Relaxed structures: NaTaOCl4

In NaTaOCl4, every Ta atom was replaced by V, Nb or Sb. Each began in the structure of NaTaOCl4, and the atoms and the lattice relaxed within its symmetry.

NaTaOCl4 (C2), relaxed in BEEF-vdW (VASP):
{"group": "C2", "cell": {"a": 13.352, "b": 3.927, "c": 7.015, "beta": 108.37}, "sites": [["Cl", "4c", 0.1145, 0.4968, 0.2909], ["Cl", "4c", 0.1474, 0.488, 0.7972], ["Na", "2a", 0, 0.0022, 0], ["O", "2b", 0, 0.9994, 0.5], ["Ta", "2b", 0, 0.532, 0.5]]}

NaTaOCl4 (C2), relaxed in LDA (SIESTA):
{"group": "C2", "cell": {"a": 11.844, "b": 3.806, "c": 6.642, "beta": 106.04}, "sites": [["Cl", "4c", 0.1431, 0.5004, 0.8285], ["Cl", "4c", 0.1459, 0.5007, 0.3206], ["Na", "2a", 0, 0.0009, 0], ["O", "2b", 0, 0.0003, 0.5], ["Ta", "2b", 0, 0.5, 0.5]]}

NaVOCl4 (C2), relaxed in BEEF-vdW (VASP):
{"group": "C2", "cell": {"a": 12.994, "b": 4.105, "c": 6.798, "beta": 110.22}, "sites": [["Cl", "4c", 0.1096, 0.5027, 0.2929], ["Cl", "4c", 0.1482, 0.5255, 0.7871], ["Na", "2a", 0, 0.9946, 0], ["O", "2b", 0, 0.0316, 0.5], ["V", "2b", 0, 0.4205, 0.5]]}

NaVOCl4 (C2), relaxed in r2SCAN+D3(BJ) (our DFT code):
{"group": "C2", "cell": {"a": 12.153, "b": 3.837, "c": 6.613, "beta": 108.32}, "sites": [["Cl", "4c", 0.1286, 0.5115, 0.3143], ["Cl", "4c", 0.1453, 0.5172, 0.8083], ["Na", "2a", 0, 0.0054, 0], ["O", "2b", 0, 0.0132, 0.5], ["V", "2b", 0, 0.427, 0.5]]}

NaVOCl4 (C2), relaxed in HSE06+D3(BJ) (our DFT code):
{"group": "C2", "cell": {"a": 12.017, "b": 3.876, "c": 6.577, "beta": 108.89}, "sites": [["Cl", "4c", 0.1276, 0.5105, 0.3138], ["Cl", "4c", 0.1473, 0.5183, 0.8073], ["Na", "2a", 0, 0.004, 0], ["O", "2b", 0, 0.0196, 0.5], ["V", "2b", 0, 0.4221, 0.5]]}

NaNbOCl4 (C2), unstable to distortion according to a learned potential, relaxed in BEEF-vdW (VASP):
{"group": "C2", "cell": {"a": 13.325, "b": 4.036, "c": 7.032, "beta": 109.25}, "sites": [["Cl", "4c", 0.11, 0.5034, 0.2833], ["Cl", "4c", 0.1517, 0.5239, 0.7908], ["Na", "2a", 0, 0.9946, 0], ["Nb", "2b", 0, 0.4447, 0.5], ["O", "2b", 0, 0.0094, 0.5]]}

NaNbOCl4 (C2), unstable to distortion according to a learned potential, relaxed in r2SCAN+D3(BJ) (our DFT code):
{"group": "C2", "cell": {"a": 12.539, "b": 3.927, "c": 6.834, "beta": 108.58}, "sites": [["Cl", "4c", 0.1265, 0.5074, 0.2998], ["Cl", "4c", 0.1507, 0.5181, 0.8123], ["Na", "2a", 0, 0.9994, 0], ["Nb", "2b", 0, 0.4514, 0.5], ["O", "2b", 0, 0.0014, 0.5]]}

NaNbOCl4 (C2), unstable to distortion according to a learned potential, relaxed in HSE06+D3(BJ) (our DFT code):
{"group": "C2", "cell": {"a": 12.33, "b": 3.913, "c": 6.794, "beta": 108.6}, "sites": [["Cl", "4c", 0.1291, 0.5084, 0.3031], ["Cl", "4c", 0.151, 0.5184, 0.8142], ["Na", "2a", 0, 0.9985, 0], ["Nb", "2b", 0, 0.4489, 0.5], ["O", "2b", 0, 0.0023, 0.5]]}

NaSbOCl4 (C2/m), unstable to distortion according to a learned potential, relaxed in BEEF-vdW (VASP):
{"group": "C2/m", "cell": {"a": 13.373, "b": 3.906, "c": 7.03, "beta": 108.77}, "sites": [["Cl", "4i", 0.1198, 0, 0.2991], ["Cl", "4i", 0.1452, 0, 0.812], ["Na", "2b", 0, 0.5, 0], ["O", "2d", 0, 0.5, 0.5], ["Sb", "2c", 0, 0, 0.5]]}

NaSbOCl4 (C2/m), unstable to distortion according to a learned potential, relaxed in r2SCAN+D3(BJ) (our DFT code):
{"group": "C2/m", "cell": {"a": 12.508, "b": 3.838, "c": 6.863, "beta": 108.17}, "sites": [["Cl", "4i", 0.1314, 0, 0.3079], ["Cl", "4i", 0.1473, 0, 0.8216], ["Na", "2b", 0, 0.5, 0], ["O", "2d", 0, 0.5, 0.5], ["Sb", "2c", 0, 0, 0.5]]}

NaSbOCl4 (C2/m), unstable to distortion according to a learned potential, relaxed in HSE06+D3(BJ) (our DFT code):
{"group": "C2/m", "cell": {"a": 12.322, "b": 3.823, "c": 6.824, "beta": 108.01}, "sites": [["Cl", "4i", 0.1335, 0, 0.3101], ["Cl", "4i", 0.1472, 0, 0.8223], ["Na", "2b", 0, 0.5, 0], ["O", "2d", 0, 0.5, 0.5], ["Sb", "2c", 0, 0, 0.5]]}

NaSbOCl4 (C2/m), unstable to distortion according to a learned potential, relaxed in LDA (SIESTA):
{"group": "C2/m", "cell": {"a": 11.843, "b": 3.884, "c": 6.784, "beta": 108.38}, "sites": [["Cl", "4i", 0.1402, 0, 0.3043], ["Cl", "4i", 0.1554, 0, 0.8345], ["Na", "2b", 0, 0.5, 0], ["O", "2d", 0, 0.5, 0.5], ["Sb", "2c", 0, 0, 0.5]]}

NaVOCl4 (C2), held on the lattice of NaTaOCl4, relaxed in rVV10 (our DFT code):
{"group": "C2", "cell": {"a": 12.382, "b": 3.881, "c": 6.87, "beta": 107.02}, "sites": [["Cl", "4c", 0.124, 0.5111, 0.3041], ["Cl", "4c", 0.1458, 0.5176, 0.7915], ["Na", "2a", 0, 0.0049, 0], ["O", "2b", 0, 0.013, 0.5], ["V", "2b", 0, 0.4281, 0.5]]}

NaVOCl4 (C2), held on the lattice of NaTaOCl4, relaxed in BEEF-vdW (VASP):
{"group": "C2", "cell": {"a": 13.353, "b": 3.928, "c": 7.011, "beta": 108.42}, "sites": [["Cl", "4c", 0.1065, 0.5061, 0.2917], ["Cl", "4c", 0.1433, 0.5204, 0.7739], ["Na", "2a", 0, 0.0025, 0], ["O", "2b", 0, 0.0198, 0.5], ["V", "2b", 0, 0.4279, 0.5]]}

NaVOCl4 (C2), held on the lattice of NaTaOCl4, relaxed in r2SCAN+D3(BJ) (our DFT code):
{"group": "C2", "cell": {"a": 12.495, "b": 3.833, "c": 6.831, "beta": 107.0}, "sites": [["Cl", "4c", 0.1237, 0.5117, 0.3117], ["Cl", "4c", 0.1407, 0.5162, 0.794], ["Na", "2a", 0, 0.0055, 0], ["O", "2b", 0, 0.0141, 0.5], ["V", "2b", 0, 0.428, 0.5]]}

NaVOCl4 (C2), held on the lattice of NaTaOCl4, relaxed in HSE06+D3(BJ) (our DFT code):
{"group": "C2", "cell": {"a": 12.294, "b": 3.837, "c": 6.79, "beta": 107.09}, "sites": [["Cl", "4c", 0.1256, 0.5118, 0.3153], ["Cl", "4c", 0.141, 0.5159, 0.7957], ["Na", "2a", 0, 0.0051, 0], ["O", "2b", 0, 0.018, 0.5], ["V", "2b", 0, 0.4248, 0.5]]}
